Relaxed structures from a DFT study of Mg on W's site in free-standing monolayer 2H-WS2

They can include metastable forms and reference structures, such as a clean host or a free molecule. Learned potentials proposed many of the starting structures, and made any amorphous part.

A slab (MgS72W35, charge +2), relaxed in r2SCAN+rVV10:
108
Lattice="19.0199 0 0 -9.5099 16.4717 0 0 0 19" pbc="T T F"
S 6.34 1.834 7.934
S 9.508 1.833 7.931
S 12.674 1.834 7.935
S -0.003 1.966 7.935
S -1.603 4.646 7.925
S 1.597 4.646 7.925
S 4.759 4.573 7.934
S 7.924 4.575 7.935
S 11.09 4.574 7.936
S 14.255 4.572 7.934
S -3.179 7.334 7.933
S -0.003 7.345 7.931
S 3.174 7.334 7.933
S 6.342 7.316 7.931
S 9.507 7.316 7.935
S 12.672 7.316 7.931
S -4.748 10.05 7.933
S -1.584 10.066 7.93
S 1.578 10.066 7.931
S 4.742 10.051 7.934
S 7.926 10.059 7.934
S 11.088 10.058 7.934
S -6.287 12.759 7.924
S -3.149 12.796 7.931
S -0.002 12.805 7.93
S 3.144 12.796 7.932
S 6.282 12.76 7.925
S -7.807 15.484 7.933
S -4.687 15.531 7.924
S 4.681 15.531 7.926
S 7.802 15.486 7.935
S -1.571 15.552 7.933
S 1.566 15.552 7.934
S 3.141 1.813 7.96
S 15.873 1.813 7.96
S 9.507 12.84 7.96
W 6.365 0.003 9.499
W 9.507 0.005 9.5
W 12.65 0.003 9.501
W 4.748 2.741 9.499
W 7.926 2.743 9.5
W 11.088 2.744 9.5
W 14.266 2.741 9.5
W -1.58 2.854 9.5
W 1.575 2.854 9.5
W -0.003 5.526 9.5
W 3.185 5.509 9.5
W 6.339 5.492 9.499
W 9.507 5.489 9.5
W 12.675 5.491 9.5
W 15.829 5.509 9.5
W -1.59 8.247 9.5
W 1.584 8.247 9.5
W 4.758 8.23 9.5
W 7.92 8.23 9.5
W 11.094 8.23 9.5
W 14.256 8.23 9.5
W -3.162 10.97 9.5
W -0.003 10.979 9.5
W 3.156 10.971 9.5
W 6.328 10.953 9.5
W 9.507 10.984 9.5
W 12.686 10.953 9.5
W -7.827 13.676 9.499
W -4.725 13.705 9.499
W -1.575 13.719 9.5
W 1.569 13.719 9.5
W 4.719 13.705 9.501
W 7.822 13.676 9.501
W -6.25 16.407 9.5
W 6.245 16.408 9.5
Mg 9.507 16.469 9.496
S 3.141 1.813 11.04
S 15.873 1.813 11.041
S 9.508 12.84 11.04
S 6.34 1.834 11.065
S 9.507 1.834 11.069
S 12.674 1.835 11.066
S -0.003 1.964 11.064
S -1.603 4.646 11.075
S 1.597 4.646 11.075
S 4.759 4.572 11.065
S 7.924 4.575 11.064
S 11.09 4.575 11.064
S 14.255 4.573 11.066
S -3.179 7.334 11.066
S -0.003 7.345 11.068
S 3.174 7.334 11.067
S 6.342 7.316 11.069
S 9.507 7.316 11.064
S 12.672 7.316 11.068
S -4.748 10.05 11.066
S -1.584 10.066 11.069
S 1.578 10.066 11.07
S 4.742 10.05 11.067
S 7.926 10.058 11.066
S 11.088 10.058 11.065
S -6.287 12.76 11.075
S -3.15 12.796 11.068
S -0.003 12.804 11.07
S 3.144 12.796 11.069
S 6.282 12.76 11.076
S -7.808 15.486 11.064
S -4.687 15.531 11.075
S 4.682 15.532 11.076
S 7.804 15.487 11.064
S -1.571 15.552 11.066
S 1.565 15.552 11.067

A slab (MgS72W35, net moment 2 μB), relaxed in r2SCAN+rVV10:
108
Lattice="19.0199 0 0 -9.5099 16.4717 0 0 0 19" pbc="T T F"
S 6.344 1.832 7.938
S 9.512 1.832 7.937
S 12.681 1.832 7.937
S 0.003 1.965 7.934
S -1.595 4.641 7.931
S 1.6 4.64 7.931
S 4.761 4.574 7.938
S 7.928 4.575 7.939
S 11.096 4.575 7.938
S 14.264 4.574 7.937
S -3.172 7.335 7.935
S 0.002 7.347 7.934
S 3.176 7.335 7.935
S 6.345 7.317 7.937
S 9.512 7.317 7.938
S 12.68 7.317 7.937
S -4.742 10.053 7.935
S -1.579 10.067 7.935
S 1.583 10.067 7.934
S 4.746 10.052 7.934
S 7.929 10.061 7.937
S 11.096 10.061 7.937
S -6.288 12.766 7.931
S -3.144 12.796 7.934
S 0.002 12.805 7.934
S 3.148 12.796 7.932
S 6.292 12.765 7.929
S -7.806 15.488 7.933
S -4.69 15.534 7.932
S 4.693 15.533 7.929
S 7.81 15.487 7.933
S -1.568 15.551 7.935
S 1.571 15.551 7.934
S 3.153 1.817 7.959
S 15.875 1.816 7.958
S 9.513 12.833 7.958
W 9.512 0 9.501
W 4.755 2.743 9.502
W 7.929 2.745 9.502
W 11.097 2.744 9.501
W 14.271 2.742 9.5
W -1.574 2.836 9.5
W 1.582 2.835 9.5
W -3.181 5.514 9.501
W 0.002 5.532 9.501
W 3.186 5.515 9.502
W 6.344 5.49 9.502
W 9.512 5.489 9.501
W 12.681 5.489 9.501
W -4.754 8.234 9.502
W -1.584 8.247 9.502
W 1.588 8.247 9.502
W 4.759 8.234 9.501
W 7.927 8.233 9.501
W 11.097 8.232 9.501
W -6.323 10.956 9.501
W -3.158 10.973 9.502
W 0.002 10.98 9.502
W 3.162 10.973 9.5
W 6.327 10.955 9.499
W 9.512 10.982 9.5
W -7.841 13.685 9.5
W -4.717 13.704 9.502
W -1.572 13.72 9.502
W 1.576 13.719 9.5
W 4.72 13.704 9.499
W 7.845 13.684 9.498
W -6.263 16.42 9.501
W 6.266 16.417 9.498
Mg -9.508 16.469 9.497
W -3.139 16.469 9.502
W 3.143 16.47 9.499
S 3.152 1.817 11.043
S 15.875 1.815 11.04
S 9.512 12.833 11.041
S 6.344 1.832 11.065
S 9.513 1.832 11.065
S 12.682 1.831 11.063
S 0.002 1.962 11.064
S -1.596 4.639 11.07
S 1.6 4.639 11.071
S 4.761 4.574 11.065
S 7.929 4.575 11.064
S 11.096 4.574 11.064
S 14.264 4.572 11.064
S -3.172 7.334 11.068
S 0.002 7.346 11.07
S 3.177 7.335 11.068
S 6.345 7.318 11.065
S 9.512 7.318 11.064
S 12.679 7.317 11.065
S -4.742 10.053 11.068
S -1.579 10.067 11.069
S 1.583 10.067 11.069
S 4.746 10.053 11.067
S 7.929 10.062 11.063
S 11.095 10.062 11.064
S -6.289 12.767 11.07
S -3.145 12.797 11.07
S 0.003 12.806 11.069
S 3.149 12.797 11.068
S 6.293 12.766 11.069
S -7.808 15.488 11.066
S -4.691 15.534 11.071
S 4.694 15.533 11.069
S 7.81 15.487 11.063
S -1.567 15.552 11.068
S 1.572 15.551 11.067

A slab (MgS72W35), relaxed in r2SCAN+rVV10:
108
Lattice="19.0199 0 0 -9.5099 16.4717 0 0 0 19" pbc="T T F"
S 3.164 1.835 7.947
S 6.349 1.831 7.934
S 9.515 1.831 7.934
S 12.691 1.831 7.937
S -0.012 1.981 7.935
S 1.601 4.631 7.937
S 4.764 4.576 7.938
S 7.932 4.575 7.935
S 11.101 4.572 7.937
S 14.27 4.566 7.936
S -1.594 4.664 7.919
S -3.174 7.341 7.934
S 3.177 7.336 7.931
S 6.347 7.318 7.934
S 9.514 7.316 7.935
S 12.681 7.317 7.935
S 0.004 7.352 7.93
S -4.747 10.061 7.932
S -1.583 10.073 7.93
S 1.582 10.069 7.931
S 4.747 10.054 7.931
S 7.93 10.059 7.939
S 11.099 10.058 7.934
S -6.31 12.779 7.938
S -3.155 12.803 7.929
S -0.004 12.807 7.93
S 3.146 12.793 7.931
S 6.302 12.772 7.938
S 9.503 12.814 7.948
S -4.712 15.546 7.938
S 4.676 15.521 7.92
S 7.791 15.493 7.936
S -1.576 15.553 7.932
S 1.566 15.551 7.934
S 15.908 1.797 7.979
S -7.848 15.512 7.95
W 6.366 0.001 9.499
W 9.507 0 9.498
Mg 19.004 0.011 9.514
W 4.763 2.74 9.5
W 7.931 2.746 9.498
W 11.101 2.741 9.499
W 14.282 2.736 9.5
W 1.619 2.816 9.502
W -1.538 2.883 9.501
W -3.18 5.517 9.499
W -0.001 5.539 9.499
W 3.185 5.518 9.499
W 6.348 5.491 9.498
W 9.516 5.488 9.498
W 12.687 5.487 9.499
W -4.756 8.24 9.498
W 1.59 8.249 9.498
W 4.759 8.234 9.498
W 7.929 8.23 9.499
W 11.098 8.231 9.499
W -1.584 8.254 9.498
W -6.328 10.958 9.499
W -3.163 10.98 9.498
W -0.001 10.982 9.498
W 3.162 10.971 9.498
W 6.325 10.955 9.5
W 9.519 10.977 9.501
W -7.881 13.707 9.503
W -4.725 13.709 9.5
W -1.58 13.722 9.498
W 1.571 13.718 9.498
W 4.714 13.705 9.5
W 7.883 13.662 9.503
W -6.301 16.443 9.502
W 6.246 16.364 9.502
W 3.143 16.468 9.499
S 15.907 1.798 11.022
S 3.166 1.837 11.056
S 6.351 1.831 11.064
S 9.515 1.831 11.062
S 12.69 1.831 11.062
S -0.012 1.986 11.073
S 1.602 4.634 11.063
S 4.765 4.577 11.06
S 7.932 4.575 11.062
S 11.101 4.572 11.06
S 14.27 4.567 11.062
S -1.594 4.666 11.08
S -3.174 7.342 11.063
S 3.177 7.336 11.066
S 6.346 7.317 11.063
S 9.514 7.315 11.062
S 12.682 7.316 11.062
S 0.004 7.354 11.066
S -4.745 10.06 11.065
S -1.583 10.073 11.065
S 1.581 10.069 11.065
S 4.746 10.053 11.066
S 7.929 10.057 11.061
S 11.1 10.057 11.065
S -6.307 12.777 11.063
S -3.154 12.802 11.068
S -0.004 12.807 11.065
S 3.144 12.792 11.067
S 6.299 12.769 11.064
S 9.503 12.811 11.057
S -7.842 15.509 11.061
S -4.709 15.545 11.063
S 4.673 15.52 11.081
S 7.787 15.491 11.074
S -1.575 15.552 11.065
S 1.565 15.551 11.063

A slab (MgS72W35, charge +1, net moment 1 μB), relaxed in r2SCAN+rVV10:
108
Lattice="19.0199 0 0 -9.5099 16.4717 0 0 0 19" pbc="T T F"
S 3.171 1.829 7.948
S 6.35 1.836 7.934
S 9.513 1.836 7.933
S 12.683 1.836 7.936
S -0.002 1.953 7.934
S -1.595 4.642 7.926
S 1.602 4.63 7.932
S 4.765 4.581 7.934
S 7.932 4.579 7.934
S 11.097 4.577 7.936
S 14.264 4.574 7.933
S -3.173 7.335 7.933
S 0.002 7.345 7.93
S 3.176 7.334 7.931
S 6.347 7.32 7.933
S 9.513 7.321 7.936
S 12.679 7.32 7.933
S -4.744 10.055 7.934
S -1.58 10.068 7.93
S 1.581 10.066 7.931
S 4.744 10.05 7.933
S 7.932 10.065 7.936
S 11.093 10.066 7.934
S -6.285 12.767 7.926
S -3.147 12.8 7.93
S -0.002 12.807 7.931
S 3.143 12.795 7.932
S 6.278 12.758 7.924
S -7.818 15.49 7.934
S -4.699 15.543 7.932
S 4.68 15.529 7.924
S 7.791 15.477 7.933
S -1.57 15.555 7.931
S 1.567 15.554 7.933
S 15.88 1.805 7.962
S 9.504 12.852 7.965
Mg 0.002 0 9.5
W 6.37 0.002 9.499
W 9.509 0.005 9.499
W 12.651 0.001 9.499
W 7.932 2.749 9.499
W 11.096 2.746 9.499
W 14.275 2.744 9.499
W -1.558 2.845 9.499
W 1.6 2.817 9.499
W 4.763 2.75 9.499
W 0.002 5.529 9.499
W 3.188 5.515 9.499
W 6.348 5.494 9.499
W 9.514 5.492 9.499
W 12.682 5.492 9.499
W 15.836 5.51 9.499
W -1.584 8.248 9.499
W 1.588 8.245 9.499
W 4.759 8.232 9.499
W 7.926 8.236 9.499
W 11.098 8.237 9.499
W 14.264 8.234 9.499
W -6.329 10.959 9.499
W -3.158 10.975 9.499
W 0 10.981 9.499
W 3.158 10.97 9.499
W 6.327 10.954 9.5
W 9.514 10.99 9.5
W -7.82 13.697 9.499
W -4.721 13.707 9.499
W -1.575 13.723 9.499
W 1.57 13.721 9.499
W 4.717 13.704 9.5
W 7.814 13.675 9.501
W -6.268 16.449 9.5
W 6.242 16.405 9.499
S 15.88 1.805 11.036
S 9.505 12.851 11.036
S 3.171 1.83 11.051
S 6.35 1.836 11.063
S 9.513 1.836 11.065
S 12.683 1.836 11.062
S -0.002 1.953 11.064
S -1.595 4.643 11.071
S 1.602 4.63 11.065
S 4.765 4.581 11.064
S 7.932 4.579 11.063
S 11.097 4.577 11.062
S 14.264 4.574 11.064
S -3.173 7.335 11.064
S 0.002 7.345 11.067
S 3.176 7.334 11.066
S 6.347 7.32 11.065
S 9.513 7.321 11.062
S 12.679 7.32 11.065
S -4.744 10.055 11.064
S -1.58 10.068 11.067
S 1.58 10.065 11.067
S 4.743 10.05 11.066
S 7.932 10.065 11.063
S 11.093 10.066 11.064
S -6.284 12.767 11.073
S -3.147 12.8 11.068
S -0.002 12.807 11.067
S 3.143 12.795 11.067
S 6.278 12.758 11.076
S -7.817 15.49 11.065
S -4.698 15.543 11.066
S 4.68 15.53 11.075
S 7.792 15.477 11.067
S -1.57 15.555 11.067
S 1.566 15.554 11.066

A slab (MgS72W35, charge +1, net moment 1 μB), relaxed in HSE06:
108
Lattice="18.9535 0 0 -9.4768 16.4142 0 0 0 19" pbc="T T F"
S 6.328 1.829 7.94
S 9.479 1.829 7.939
S 12.637 1.829 7.941
S -0.004 1.955 7.936
S -1.59 4.63 7.929
S 1.596 4.615 7.936
S 4.748 4.566 7.94
S 7.903 4.563 7.94
S 11.057 4.561 7.941
S 14.213 4.557 7.939
S -3.164 7.309 7.939
S 0.001 7.32 7.936
S 3.164 7.308 7.937
S 6.323 7.294 7.939
S 9.478 7.295 7.942
S 12.633 7.294 7.939
S -4.729 10.02 7.939
S -1.577 10.032 7.936
S 1.573 10.03 7.936
S 4.725 10.014 7.938
S 7.903 10.029 7.942
S 11.053 10.03 7.939
S -6.261 12.721 7.929
S 3.128 12.748 7.936
S 6.249 12.71 7.926
S -3.137 12.755 7.936
S -0.004 12.761 7.936
S -7.784 15.431 7.936
S 7.751 15.417 7.938
S -4.682 15.488 7.936
S -1.566 15.5 7.937
S 1.558 15.499 7.938
S 4.656 15.471 7.926
S 3.162 1.824 7.953
S 15.825 1.797 7.97
S 9.469 12.808 7.971
Mg 0.006 0.002 9.497
W 6.347 0.001 9.5
W 9.473 0.004 9.5
W 12.604 -0.001 9.5
W 4.748 2.741 9.5
W 7.904 2.74 9.5
W 11.056 2.736 9.5
W 14.222 2.735 9.499
W -1.55 2.843 9.499
W 1.599 2.811 9.499
W 0 5.51 9.499
W 3.175 5.496 9.5
W 6.325 5.475 9.5
W 9.479 5.473 9.5
W 12.637 5.472 9.5
W 15.781 5.491 9.499
W -1.579 8.218 9.5
W 1.581 8.216 9.5
W 4.741 8.202 9.5
W 7.898 8.207 9.5
W 11.058 8.208 9.5
W 14.212 8.205 9.5
W -3.149 10.936 9.5
W -0.002 10.941 9.5
W 3.145 10.931 9.5
W 6.302 10.916 9.5
W 9.48 10.949 9.5
W 12.646 10.921 9.5
W -7.787 13.649 9.5
W 7.776 13.62 9.5
W -4.705 13.659 9.5
W -1.57 13.675 9.5
W 1.562 13.672 9.5
W 4.696 13.654 9.5
W 6.207 16.34 9.499
W -6.241 16.393 9.499
S 3.161 1.824 11.046
S 15.825 1.796 11.029
S 9.469 12.808 11.029
S 6.328 1.829 11.06
S 9.479 1.829 11.061
S 12.637 1.829 11.058
S -0.005 1.954 11.061
S -1.59 4.63 11.07
S 1.596 4.614 11.063
S 4.748 4.566 11.06
S 7.903 4.563 11.06
S 11.057 4.561 11.059
S 14.213 4.557 11.06
S -3.163 7.309 11.06
S 0.001 7.319 11.064
S 3.163 7.307 11.063
S 6.323 7.294 11.062
S 9.478 7.295 11.059
S 12.634 7.294 11.061
S -4.728 10.02 11.061
S -1.576 10.032 11.063
S 1.573 10.03 11.063
S 4.725 10.014 11.062
S 7.903 10.029 11.059
S 11.053 10.03 11.061
S -6.261 12.722 11.07
S 3.128 12.748 11.063
S 6.249 12.711 11.074
S -3.137 12.755 11.064
S -0.004 12.761 11.063
S -7.785 15.432 11.061
S 7.752 15.418 11.06
S -4.682 15.488 11.063
S -1.566 15.5 11.063
S 1.558 15.499 11.062
S 4.656 15.471 11.073

A slab (MgS72W35, net moment 2 μB), relaxed in HSE06:
108
Lattice="18.9535 0 0 -9.4768 16.4142 0 0 0 19" pbc="T T F"
S 6.32 1.827 7.941
S 9.477 1.827 7.94
S 12.635 1.826 7.941
S 0.001 1.968 7.939
S -1.592 4.629 7.933
S 1.593 4.628 7.933
S 4.743 4.56 7.941
S 7.899 4.56 7.942
S 11.056 4.56 7.942
S 14.212 4.558 7.941
S -3.164 7.311 7.938
S 0 7.324 7.936
S 3.164 7.311 7.938
S 6.321 7.293 7.94
S 9.477 7.293 7.942
S 12.633 7.293 7.941
S -4.728 10.019 7.939
S -1.576 10.034 7.937
S 1.575 10.033 7.937
S 4.727 10.019 7.938
S 7.899 10.027 7.942
S 11.054 10.027 7.942
S -6.268 12.723 7.935
S 6.265 12.72 7.934
S -3.136 12.753 7.937
S -0.001 12.762 7.937
S 3.134 12.752 7.936
S -7.775 15.432 7.938
S 7.771 15.428 7.938
S -4.675 15.48 7.934
S -1.564 15.498 7.938
S 1.563 15.498 7.938
S 4.672 15.478 7.934
S 3.14 1.812 7.963
S 15.82 1.809 7.966
S 9.477 12.789 7.964
W 6.346 -0.001 9.5
W 9.476 0.002 9.5
W 12.606 -0.002 9.5
W 4.738 2.736 9.5
W 7.9 2.737 9.5
W 11.056 2.736 9.5
W 14.218 2.733 9.5
W -1.568 2.834 9.5
W 1.576 2.832 9.5
W -3.172 5.497 9.5
W 0 5.516 9.5
W 3.173 5.498 9.499
W 6.32 5.472 9.5
W 9.477 5.471 9.5
W 12.635 5.471 9.5
W -1.581 8.22 9.5
W 1.58 8.22 9.5
W 4.739 8.206 9.5
W 7.898 8.205 9.5
W 11.056 8.205 9.5
W 14.213 8.206 9.5
W -6.303 10.919 9.501
W -3.149 10.936 9.5
W -0.001 10.943 9.5
W 3.148 10.935 9.5
W 6.301 10.917 9.5
W 9.476 10.943 9.501
W -7.814 13.635 9.501
W 7.811 13.633 9.501
W -4.702 13.657 9.5
W -1.568 13.673 9.5
W 1.567 13.672 9.5
W 4.699 13.655 9.5
Mg -9.476 16.411 9.499
W -6.238 16.364 9.5
W 6.237 16.355 9.5
S 3.14 1.812 11.037
S 15.82 1.809 11.034
S 9.477 12.789 11.037
S 6.32 1.827 11.058
S 9.477 1.827 11.059
S 12.635 1.827 11.059
S 0.001 1.968 11.06
S -1.592 4.629 11.066
S 1.593 4.628 11.066
S 4.742 4.56 11.058
S 7.899 4.56 11.058
S 11.056 4.56 11.058
S 14.212 4.558 11.059
S -3.164 7.311 11.061
S 0 7.324 11.063
S 3.163 7.311 11.061
S 6.321 7.293 11.059
S 9.477 7.293 11.058
S 12.633 7.293 11.06
S -4.728 10.019 11.062
S -1.576 10.033 11.063
S 1.575 10.033 11.063
S 4.726 10.018 11.062
S 7.898 10.027 11.059
S 11.054 10.027 11.059
S -6.267 12.723 11.066
S 6.265 12.72 11.067
S -3.136 12.753 11.064
S -0.001 12.762 11.063
S 3.133 12.752 11.064
S -7.776 15.433 11.063
S 7.771 15.429 11.062
S -4.675 15.481 11.066
S -1.564 15.498 11.062
S 1.563 15.498 11.062
S 4.672 15.478 11.066

A slab (MgS72W35), relaxed in HSE06:
108
Lattice="18.9535 0 0 -9.4768 16.4142 0 0 0 19" pbc="T T F"
S 6.328 1.825 7.939
S 9.481 1.825 7.941
S 12.645 1.824 7.942
S -0.014 1.986 7.935
S 1.595 4.617 7.94
S 4.747 4.56 7.943
S 7.903 4.559 7.941
S 11.061 4.556 7.942
S 14.22 4.551 7.942
S -1.589 4.654 7.923
S -3.165 7.318 7.939
S 0.003 7.329 7.935
S 3.166 7.31 7.936
S 6.324 7.292 7.94
S 9.48 7.29 7.941
S 12.636 7.291 7.941
S -4.731 10.026 7.937
S -1.579 10.039 7.936
S 1.575 10.034 7.937
S 4.729 10.018 7.936
S 7.901 10.022 7.944
S 11.06 10.021 7.939
S -6.288 12.734 7.942
S 3.132 12.747 7.936
S 6.277 12.725 7.942
S -3.146 12.759 7.935
S -0.006 12.763 7.936
S 9.468 12.765 7.95
S 7.751 15.435 7.935
S -4.694 15.492 7.941
S -1.572 15.498 7.937
S 1.558 15.496 7.939
S 4.653 15.463 7.924
S 3.154 1.831 7.95
S 15.854 1.79 7.987
S -7.814 15.454 7.952
W 6.343 0.002 9.5
W 9.471 0 9.5
Mg 18.934 0.01 9.501
W 4.747 2.731 9.5
W 7.903 2.737 9.5
W 11.062 2.732 9.5
W 14.23 2.727 9.5
W 1.616 2.809 9.5
W -1.534 2.881 9.5
W -3.17 5.5 9.5
W -0.002 5.523 9.499
W 3.172 5.499 9.499
W 6.325 5.472 9.5
W 9.482 5.468 9.5
W 12.642 5.468 9.5
W -4.741 8.212 9.499
W -1.58 8.226 9.499
W 1.584 8.221 9.499
W 4.742 8.205 9.499
W 7.9 8.2 9.5
W 11.058 8.201 9.5
W -3.154 10.943 9.499
W -0.003 10.944 9.499
W 3.149 10.932 9.499
W 6.301 10.917 9.5
W 9.485 10.937 9.5
W 12.647 10.92 9.5
W 7.856 13.611 9.501
W -7.856 13.658 9.501
W -4.71 13.662 9.5
W -1.577 13.674 9.499
W 1.563 13.669 9.499
W 4.694 13.655 9.5
W 6.217 16.301 9.5
W -6.279 16.384 9.501
W 3.129 16.41 9.5
S 15.854 1.791 11.014
S 3.154 1.832 11.05
S 6.328 1.825 11.061
S 9.481 1.825 11.059
S 12.645 1.824 11.058
S -0.014 1.988 11.066
S 1.595 4.618 11.059
S 4.747 4.561 11.056
S 7.903 4.559 11.059
S 11.061 4.557 11.057
S 14.22 4.551 11.058
S -1.589 4.655 11.077
S -3.164 7.318 11.06
S 0.003 7.33 11.063
S 3.165 7.31 11.062
S 6.323 7.292 11.06
S 9.48 7.289 11.059
S 12.637 7.291 11.059
S -4.731 10.026 11.062
S -1.579 10.039 11.062
S 1.574 10.034 11.062
S 4.728 10.018 11.063
S 7.9 10.022 11.056
S 11.061 10.021 11.061
S -6.287 12.733 11.058
S 3.131 12.747 11.064
S 6.277 12.725 11.059
S -3.145 12.759 11.064
S -0.006 12.762 11.062
S 9.468 12.765 11.052
S 7.75 15.434 11.067
S -7.813 15.454 11.05
S -4.694 15.492 11.059
S -1.571 15.498 11.062
S 1.557 15.496 11.06
S 4.652 15.463 11.077

A slab (MgS72W35), relaxed in HSE06:
108
Lattice="18.9535 0 0 -9.4768 16.4142 0 0 0 19" pbc="T T F"
S 6.326 1.826 7.942
S 9.481 1.825 7.942
S 12.643 1.825 7.942
S -0.003 1.976 7.937
S -1.588 4.643 7.928
S 1.596 4.624 7.935
S 4.746 4.563 7.943
S 7.903 4.559 7.943
S 11.06 4.557 7.944
S 14.218 4.552 7.942
S -3.164 7.315 7.941
S 0.002 7.328 7.938
S 3.164 7.312 7.939
S 6.322 7.292 7.942
S 9.48 7.29 7.943
S 12.636 7.291 7.942
S -4.73 10.024 7.94
S -1.579 10.037 7.939
S 1.573 10.034 7.94
S 4.726 10.017 7.939
S 7.898 10.022 7.943
S 11.058 10.022 7.942
S -6.282 12.732 7.939
S 3.131 12.748 7.938
S 6.27 12.719 7.935
S -3.144 12.758 7.939
S -0.005 12.762 7.939
S -7.802 15.447 7.934
S 7.764 15.429 7.937
S -4.691 15.488 7.939
S -1.57 15.499 7.94
S 1.56 15.497 7.941
S 4.661 15.467 7.928
S 3.155 1.822 7.956
S 15.843 1.796 7.977
S 9.477 12.771 7.956
W 6.342 -0.001 9.501
W 9.473 0.001 9.502
W 4.745 2.737 9.501
W 7.904 2.737 9.501
W 11.061 2.732 9.501
W 14.228 2.728 9.5
W 1.602 2.823 9.5
W -1.541 2.86 9.499
W -3.17 5.497 9.501
W 0.001 5.52 9.501
W 3.174 5.501 9.501
W 6.324 5.472 9.501
W 9.481 5.469 9.502
W 12.641 5.468 9.501
W -4.741 8.209 9.502
W -1.58 8.224 9.502
W 1.582 8.221 9.502
W 4.74 8.206 9.502
W 7.9 8.201 9.501
W 11.058 8.201 9.502
W -6.305 10.922 9.501
W -3.153 10.939 9.502
W -0.003 10.944 9.502
W 3.148 10.933 9.502
W 6.3 10.915 9.501
W 9.478 10.936 9.501
W -7.841 13.642 9.5
W 7.833 13.615 9.5
W -4.712 13.663 9.501
W -1.574 13.675 9.502
W 1.565 13.67 9.502
W 4.697 13.653 9.501
W 6.229 16.319 9.499
Mg -9.474 16.412 9.499
W -6.259 16.384 9.5
W 3.131 16.411 9.501
S 3.154 1.822 11.044
S 15.844 1.795 11.021
S 9.476 12.772 11.044
S 6.325 1.827 11.06
S 9.481 1.826 11.061
S 12.644 1.825 11.059
S -0.003 1.975 11.06
S -1.588 4.642 11.072
S 1.596 4.623 11.065
S 4.746 4.563 11.059
S 7.903 4.559 11.06
S 11.06 4.557 11.059
S 14.219 4.552 11.059
S -3.164 7.314 11.062
S 0.002 7.327 11.065
S 3.164 7.312 11.064
S 6.322 7.292 11.061
S 9.479 7.29 11.06
S 12.636 7.29 11.061
S -4.731 10.024 11.064
S -1.579 10.037 11.065
S 1.574 10.034 11.065
S 4.727 10.017 11.064
S 7.898 10.022 11.059
S 11.057 10.023 11.06
S -6.283 12.733 11.063
S 3.132 12.749 11.065
S 6.271 12.72 11.065
S -3.144 12.758 11.065
S -0.005 12.763 11.065
S -7.802 15.447 11.066
S 7.764 15.429 11.061
S -4.692 15.488 11.063
S -1.57 15.499 11.064
S 1.561 15.497 11.062
S 4.663 15.468 11.072

A slab (MgS72W35, charge +2), relaxed in HSE06:
108
Lattice="18.9535 0 0 -9.4768 16.4142 0 0 0 19" pbc="T T F"
S 6.32 1.83 7.94
S 9.476 1.828 7.936
S 12.633 1.829 7.938
S -0.001 1.973 7.939
S -1.595 4.636 7.927
S 1.594 4.635 7.927
S 4.745 4.558 7.94
S 7.899 4.56 7.941
S 11.053 4.56 7.94
S 14.208 4.558 7.939
S -3.166 7.31 7.938
S 0 7.323 7.937
S 3.165 7.309 7.939
S 6.322 7.291 7.937
S 9.476 7.291 7.94
S 12.63 7.291 7.936
S -4.728 10.015 7.937
S -1.576 10.032 7.935
S 1.575 10.032 7.935
S 4.727 10.015 7.938
S 7.901 10.024 7.939
S 11.052 10.024 7.939
S -6.259 12.714 7.926
S 6.257 12.714 7.925
S -3.135 12.751 7.936
S -0.001 12.761 7.934
S 3.132 12.75 7.935
S -7.768 15.426 7.939
S 7.768 15.427 7.938
S -4.665 15.475 7.926
S -1.563 15.5 7.938
S 1.561 15.499 7.937
S 4.663 15.475 7.925
S 3.131 1.806 7.968
S 15.823 1.807 7.967
S 9.476 12.798 7.967
Mg 0 0 9.495
W 6.344 0.002 9.5
W 9.476 0.006 9.499
W 12.608 0.002 9.499
W 4.737 2.734 9.501
W 7.901 2.735 9.5
W 11.052 2.735 9.499
W 14.217 2.734 9.499
W -1.572 2.857 9.5
W 1.571 2.857 9.501
W -0.001 5.51 9.501
W 3.175 5.492 9.501
W 6.32 5.473 9.501
W 9.476 5.47 9.5
W 12.633 5.473 9.5
W 15.777 5.492 9.5
W -1.583 8.22 9.5
W 1.582 8.22 9.501
W 4.744 8.202 9.501
W 7.896 8.203 9.5
W 11.057 8.203 9.5
W 14.208 8.202 9.5
W -3.148 10.932 9.499
W -0.001 10.942 9.5
W 3.147 10.932 9.5
W 6.307 10.917 9.5
W 9.476 10.944 9.5
W 12.646 10.916 9.499
W -7.788 13.623 9.499
W 7.786 13.623 9.5
W -4.705 13.658 9.499
W -1.566 13.673 9.499
W 1.565 13.672 9.499
W 4.702 13.657 9.499
W -6.215 16.345 9.501
W 6.215 16.345 9.498
S 3.131 1.806 11.034
S 15.822 1.806 11.031
S 9.476 12.798 11.032
S 6.321 1.829 11.062
S 9.477 1.828 11.063
S 12.633 1.829 11.06
S -0.001 1.97 11.06
S -1.595 4.636 11.074
S 1.593 4.635 11.075
S 4.745 4.558 11.062
S 7.9 4.56 11.06
S 11.054 4.56 11.059
S 14.207 4.558 11.061
S -3.167 7.31 11.062
S -0.001 7.323 11.064
S 3.165 7.31 11.063
S 6.322 7.292 11.064
S 9.476 7.292 11.06
S 12.63 7.291 11.063
S -4.728 10.016 11.062
S -1.576 10.032 11.065
S 1.575 10.032 11.065
S 4.727 10.016 11.062
S 7.901 10.025 11.061
S 11.052 10.024 11.061
S -6.259 12.714 11.073
S 6.257 12.714 11.073
S -3.134 12.751 11.063
S -0.001 12.761 11.065
S 3.133 12.751 11.063
S -7.77 15.427 11.06
S 7.769 15.427 11.058
S -4.664 15.474 11.074
S -1.563 15.499 11.062
S 1.562 15.499 11.061
S 4.664 15.475 11.073
